Relaxed structures from a DFT study of Zr in place of Hf at the 180° domain wall on (010) in polar orthorhombic (Pca21) Hf0.5Zr0.5O2

They can include metastable forms and reference structures, such as a clean host or a free molecule. Learned potentials proposed many of the starting structures, and made any amorphous part.

The defect with the wall at one place (Hf27O112Zr29), relaxed in r2SCAN+rVV10:
168
Lattice="5.0629 5.2509 0 -5.0629 5.2509 0 0.001 0.0001 35.2089" pbc="T T T"
O -1.216 1.372 0.22
O -3.764 6.505 0.223
O 1.3 6.505 0.223
O -1.216 6.623 0.22
Hf 0.077 2.803 1.152
Zr -2.456 5.074 1.159
Zr 2.607 5.074 1.158
Hf 0.077 8.054 1.152
O -3.11 3.27 2.106
O 1.953 3.27 2.106
O -0.569 4.556 2.134
O -0.569 9.807 2.134
O -0.556 1.929 2.877
O -3.1 5.899 2.901
O 1.963 5.899 2.901
O -0.556 7.18 2.876
Zr -2.432 7.704 3.848
Zr 2.631 7.704 3.848
Hf 0.1 0.17 3.855
Hf 0.1 5.421 3.855
O -1.159 3.855 4.818
O -3.705 4.015 4.816
O 1.358 4.015 4.816
O -1.159 9.106 4.818
O -1.159 1.227 5.224
O -1.159 6.478 5.224
O -3.706 6.643 5.227
O 1.357 6.643 5.226
Hf 0.095 2.792 6.187
Zr -2.435 5.082 6.194
Zr 2.627 5.082 6.194
Hf 0.095 8.042 6.187
O -3.129 3.29 7.163
O 1.934 3.29 7.163
O -0.586 4.535 7.19
O -0.586 9.786 7.189
O -0.585 1.91 7.888
O -3.127 5.915 7.914
O 1.936 5.915 7.914
O -0.585 7.161 7.888
Hf 0.098 0.165 8.888
Hf 0.099 5.416 8.888
Zr -2.432 7.708 8.881
Zr 2.631 7.708 8.882
O -1.156 3.847 9.86
O -3.703 4.022 9.858
O 1.361 4.022 9.858
O -1.156 9.098 9.859
O -1.156 1.221 10.255
O -1.156 6.472 10.255
O -3.703 6.647 10.257
O 1.36 6.647 10.257
Hf 0.099 2.79 11.226
Zr -2.433 5.083 11.233
Zr 2.631 5.082 11.233
Hf 0.099 8.041 11.225
O -3.13 3.29 12.203
O 1.933 3.29 12.203
O -0.588 4.533 12.229
O -0.587 9.785 12.229
O -0.587 1.908 12.924
O -0.588 7.159 12.923
O -3.13 5.915 12.951
O 1.933 5.915 12.95
Hf 0.098 0.164 13.928
Hf 0.098 5.417 13.925
Zr -2.433 7.708 13.92
Zr 2.632 7.709 13.92
O -1.156 3.848 14.898
O -3.703 4.021 14.897
O 1.359 4.021 14.896
O -1.157 9.098 14.896
O -1.156 1.222 15.295
O -1.155 6.474 15.293
O -3.702 6.647 15.297
O 1.361 6.648 15.296
Hf 0.1 2.793 16.264
Zr -2.429 5.082 16.272
Zr 2.626 5.083 16.27
Hf 0.099 8.04 16.264
O -3.132 3.296 17.246
O 1.936 3.291 17.243
O -0.581 4.541 17.264
O -0.592 9.788 17.258
O -0.589 1.921 17.965
O -3.111 5.921 17.993
O 1.94 5.917 17.994
O -0.578 7.167 17.969
Zr 0.095 0.163 18.965
Hf 0.099 5.418 18.97
Zr -2.431 7.709 18.964
Zr 2.629 7.71 18.965
O -1.154 3.856 19.933
O -3.697 4.012 19.942
O 1.361 4.019 19.932
O -1.16 9.096 19.947
O -1.158 1.237 20.347
O -1.151 6.479 20.341
O -3.695 6.646 20.35
O 1.362 6.639 20.343
Hf 0.103 2.798 21.306
Zr -2.427 5.081 21.313
Zr 2.633 5.079 21.314
Hf 0.105 8.044 21.309
O -3.095 3.274 22.263
O 1.963 3.278 22.264
O -0.553 4.557 22.284
O -0.553 9.807 22.286
O -0.564 1.932 23.027
O -0.566 7.182 23.029
O -3.105 5.897 23.056
O 1.955 5.898 23.055
Hf 0.081 0.179 24.008
Hf 0.08 5.43 24.009
Zr -2.453 7.701 24.003
Zr 2.611 7.701 24.004
O 1.303 3.881 24.94
O -1.212 3.999 24.942
O 3.85 3.999 24.942
O 1.303 9.132 24.94
O -1.183 1.255 25.389
O -1.183 6.506 25.39
O -3.731 6.625 25.387
O 1.332 6.625 25.386
Hf 0.039 2.805 26.319
Zr -2.492 5.075 26.325
Zr 2.571 5.075 26.325
Hf 0.039 8.056 26.319
O -1.84 3.27 27.27
O -4.382 4.559 27.299
O 0.682 4.559 27.299
O -1.84 8.521 27.271
O 0.67 1.932 28.044
O 0.671 7.183 28.044
O -1.849 5.899 28.07
O 3.214 5.899 28.069
Hf 0.018 0.173 29.022
Hf 0.018 5.424 29.021
Zr -2.513 7.704 29.015
Zr 2.55 7.704 29.015
O 1.276 3.862 29.977
O -1.24 4.011 29.974
O 3.823 4.011 29.974
O 1.276 9.113 29.977
O -1.24 1.385 30.397
O -3.787 6.487 30.394
O 1.276 6.487 30.394
O -1.24 6.636 30.397
Hf 0.018 2.798 31.349
Hf 0.018 8.049 31.349
Zr -2.514 5.079 31.355
Zr 2.549 5.079 31.355
O -1.849 3.273 32.301
O -4.394 4.557 32.327
O 0.669 4.557 32.326
O -1.849 8.524 32.302
O 0.68 1.933 33.072
O -1.842 5.895 33.1
O 3.221 5.895 33.1
O 0.68 7.184 33.072
Zr -2.493 7.699 34.045
Zr 2.57 7.699 34.045
Hf 0.037 0.178 34.051
Hf 0.036 5.429 34.051
O -1.186 3.88 34.982
O -3.734 3.998 34.985
O 1.329 3.998 34.985
O -1.186 9.131 34.982
